Relaxed structures: Pm-3n W(100) on Fm-3m Ni(100)

1 cell of W(100) on 4 of Ni(100), with [001] along [011]; the film is strained by −2.6% and −2.6% in the plane and +1.7% along its normal. The learned potential PET-MAD placed the film on the substrate, for up to three pairs of terminations. DFT then relaxed up to 6 Å on each side of the interface, with the rest of the substrate held and the rest of the film rigid, and the same atoms of each slab alone.

The interface (Ni28W20), relaxed in r2SCAN+rVV10:
48
Lattice="4.9059 0 0 0 4.9059 0 0 0 38.4" pbc="T T F"
Ni 0 0 7.36
Ni 2.453 0 7.36
Ni 0 2.453 7.36
Ni 2.453 2.453 7.36
Ni 1.226 1.226 9.095
Ni 3.679 1.226 9.095
Ni 1.226 3.679 9.095
Ni 3.679 3.679 9.095
Ni 0 0 10.829
Ni 2.453 0 10.829
Ni 0 2.453 10.829
Ni 2.453 2.453 10.829
Ni 1.226 1.226 12.564
Ni 3.679 1.226 12.564
Ni 1.226 3.679 12.564
Ni 3.679 3.679 12.564
Ni 2.453 0.002 14.289
Ni 0 2.459 14.311
Ni 2.453 2.451 14.289
Ni 0 4.9 14.311
Ni 1.248 1.227 16.015
Ni 3.659 1.227 16.015
Ni 1.268 3.68 16.024
Ni 3.638 3.68 16.024
Ni 0 2.479 17.666
Ni 0 4.88 17.666
Ni 2.453 0.033 17.89
Ni 2.453 2.421 17.889
W 0 1.226 19.703
W 1.228 3.679 19.79
W 3.678 3.679 19.79
W 2.453 1.226 20.791
W 0 0.004 22.251
W 0 2.449 22.251
W 2.453 3.679 22.258
W 2.453 1.226 23.451
W 4.905 1.226 24.791
W 1.228 3.679 24.791
W 3.679 3.679 24.792
W 2.454 1.227 26.051
W 2.455 3.681 27.328
W 0 0.006 27.357
W 0.002 2.445 27.356
W 2.455 1.227 28.619
W 1.225 3.68 29.815
W 3.693 3.682 29.814
W 0.004 1.229 30.052
W 2.458 1.225 31.041

The strained slab of Pm-3n W(100) alone (W20), relaxed in r2SCAN+rVV10:
20
Lattice="4.9059 0 0 0 4.9059 0 0 0 25.6" pbc="T T F"
W 4.905 1.224 7.142
W 1.224 3.677 7.289
W 3.683 3.678 7.29
W 2.451 1.225 8.186
W 4.905 0.008 9.671
W 4.904 2.439 9.672
W 2.45 3.677 9.701
W 2.451 1.224 10.886
W 4.903 1.224 12.217
W 1.226 3.676 12.217
W 3.677 3.677 12.218
W 2.452 1.225 13.477
W 4.904 0.004 14.783
W 4.905 2.443 14.782
W 2.453 3.679 14.753
W 2.453 1.225 16.045
W 1.223 3.678 17.241
W 3.691 3.68 17.24
W 0.002 1.227 17.478
W 2.456 1.223 18.466

The interface (Ni28W20), relaxed in r2SCAN+rVV10:
48
Lattice="4.9059 0 0 0 4.9059 0 0 0 38.4" pbc="T T F"
Ni 0 0 7.611
Ni 2.453 0 7.611
Ni 0 2.453 7.611
Ni 2.453 2.453 7.611
Ni 1.226 1.226 9.345
Ni 3.679 1.226 9.345
Ni 1.226 3.679 9.345
Ni 3.679 3.679 9.345
Ni 0 0 11.08
Ni 2.453 0 11.08
Ni 0 2.453 11.08
Ni 2.453 2.453 11.08
Ni 1.226 1.226 12.814
Ni 3.679 1.226 12.814
Ni 1.226 3.679 12.814
Ni 3.679 3.679 12.814
Ni 0.007 0.008 14.549
Ni 2.444 0.009 14.549
Ni 0.007 2.445 14.549
Ni 2.444 2.445 14.549
Ni 3.677 3.68 16.193
Ni 1.224 1.227 16.324
Ni 3.677 1.227 16.286
Ni 1.224 3.68 16.278
Ni 2.522 2.528 18.036
Ni 4.83 2.528 18.036
Ni 2.522 4.833 18.036
Ni 4.83 4.832 18.036
W 1.222 1.228 19.527
W 1.221 3.68 20.365
W 3.674 0.014 20.588
W 3.674 2.441 20.588
W 1.22 1.228 21.977
W 0.003 3.68 23.089
W 2.438 3.681 23.089
W 3.673 1.228 23.155
W 1.22 1.228 24.469
W 3.672 0.001 25.702
W 3.673 2.454 25.702
W 1.22 3.68 25.702
W 1.22 1.226 27.006
W 3.676 1.228 28.209
W 0.004 3.679 28.232
W 2.442 3.68 28.232
W 1.224 1.224 29.683
W 3.682 2.455 30.602
W 3.677 4.905 30.608
W 1.227 3.684 30.779

The strained slab of Pm-3n W(100) alone (W20), relaxed in r2SCAN+rVV10:
20
Lattice="4.9059 0 0 0 4.9059 0 0 0 25.6" pbc="T T F"
W 1.221 1.226 7.146
W 1.221 3.679 8.157
W 3.674 0.015 8.315
W 3.674 2.437 8.316
W 1.221 1.226 9.561
W 2.444 3.679 10.792
W 4.904 3.679 10.792
W 3.674 1.226 10.852
W 1.221 1.226 12.139
W 3.674 2.452 13.383
W 1.222 3.678 13.383
W 3.674 4.905 13.382
W 1.222 1.224 14.687
W 3.677 1.226 15.889
W 0.005 3.677 15.913
W 2.443 3.678 15.912
W 1.226 1.222 17.364
W 3.683 2.453 18.283
W 3.679 4.903 18.288
W 1.228 3.682 18.459
